Relaxed surfaces of RaTe4Ac5Sb2 (P4/mmm)

Miller indices refer to the conventional cell with roughly a = 4.8 Å, c = 20.3 Å. A slab's termination, or an adsorbate's site, needn't be the most stable one. Unless it was free, the lattice is the bulk crystal's, which may come from another functional.

A (001) slab with RaTe beyond the crystal's formula (Ac5Ra2Sb2Te5), relaxed in r2SCAN+rVV10:
14
Lattice="4.7946 0 0 0 4.7946 0 0 0 36.2613" pbc="T T F"
Ra 0 0 7.935
Te 2.397 2.397 8.028
Te 0 0 11.392
Ac 2.397 2.397 11.498
Ac 0 0 14.764
Sb 2.397 2.397 14.796
Te 0 0 18.131
Ac 2.397 2.397 18.131
Ac 0 0 21.497
Sb 2.397 2.397 21.465
Ac 2.397 2.397 24.764
Te 0 0 24.869
Te 2.397 2.397 28.234
Ra 0 0 28.327

A (001) slab with AcTe beyond the crystal's formula (Ac6RaSb2Te5), relaxed in r2SCAN+rVV10:
14
Lattice="4.7946 0 0 0 4.7946 0 0 0 36.2613" pbc="T T F"
Te 0 0 7.784
Ac 2.397 2.397 8.187
Ac 0 0 11.264
Sb 2.397 2.397 11.361
Te 0 0 14.644
Ac 2.397 2.397 14.615
Ra 0 0 18.131
Te 2.397 2.397 18.131
Te 0 0 21.617
Ac 2.397 2.397 21.646
Sb 2.397 2.397 24.9
Ac 0 0 24.997
Ac 2.397 2.397 28.074
Te 0 0 28.478

A (001) slab with Ac5Sb2Te3 beyond the crystal's formula (Ac10RaSb4Te7), relaxed in r2SCAN+rVV10:
22
Lattice="4.7946 0 0 0 4.7946 0 0 0 49.648" pbc="T T F"
Te 0 0 7.778
Ac 2.397 2.397 8.171
Ac 0 0 11.247
Sb 2.397 2.397 11.359
Te 0 0 14.631
Ac 2.397 2.397 14.662
Ac 0 0 17.993
Sb 2.397 2.397 18.009
Te 0 0 21.343
Ac 2.397 2.397 21.323
Ra 0 0 24.824
Te 2.397 2.397 24.824
Te 0 0 28.305
Ac 2.397 2.397 28.325
Sb 2.397 2.397 31.639
Ac 0 0 31.655
Te 0 0 35.017
Ac 2.397 2.397 34.986
Sb 2.397 2.397 38.289
Ac 0 0 38.401
Ac 2.397 2.397 41.477
Te 0 0 41.87

A (001) slab with Ra2 beyond the crystal's formula (Ac10Ra4Sb4Te8), relaxed in r2SCAN+rVV10:
26
Lattice="4.7946 0 0 0 9.5893 0 0 0 36.2613" pbc="T T F"
Ra 0 0.143 7.94
Ra 0 4.652 7.94
Te 2.397 7.192 8.051
Te 0 4.802 11.404
Te 0 9.582 11.404
Ac 2.397 2.397 11.501
Ac 2.397 7.192 11.479
Sb 2.397 2.397 14.782
Ac 0 4.799 14.761
Sb 2.397 7.192 14.805
Ac 0 9.585 14.761
Te 0 0 18.131
Ac 2.397 2.397 18.128
Te 0 4.795 18.131
Ac 2.397 7.192 18.133
Ac 0 0.004 21.5
Sb 2.397 2.397 21.457
Ac 0 4.79 21.5
Sb 2.397 7.192 21.479
Ac 2.397 2.397 24.783
Ac 2.397 7.192 24.761
Te 0 0.007 24.857
Te 0 4.788 24.857
Te 2.397 2.397 28.21
Ra 0 4.938 28.322
Ra 0 9.446 28.322
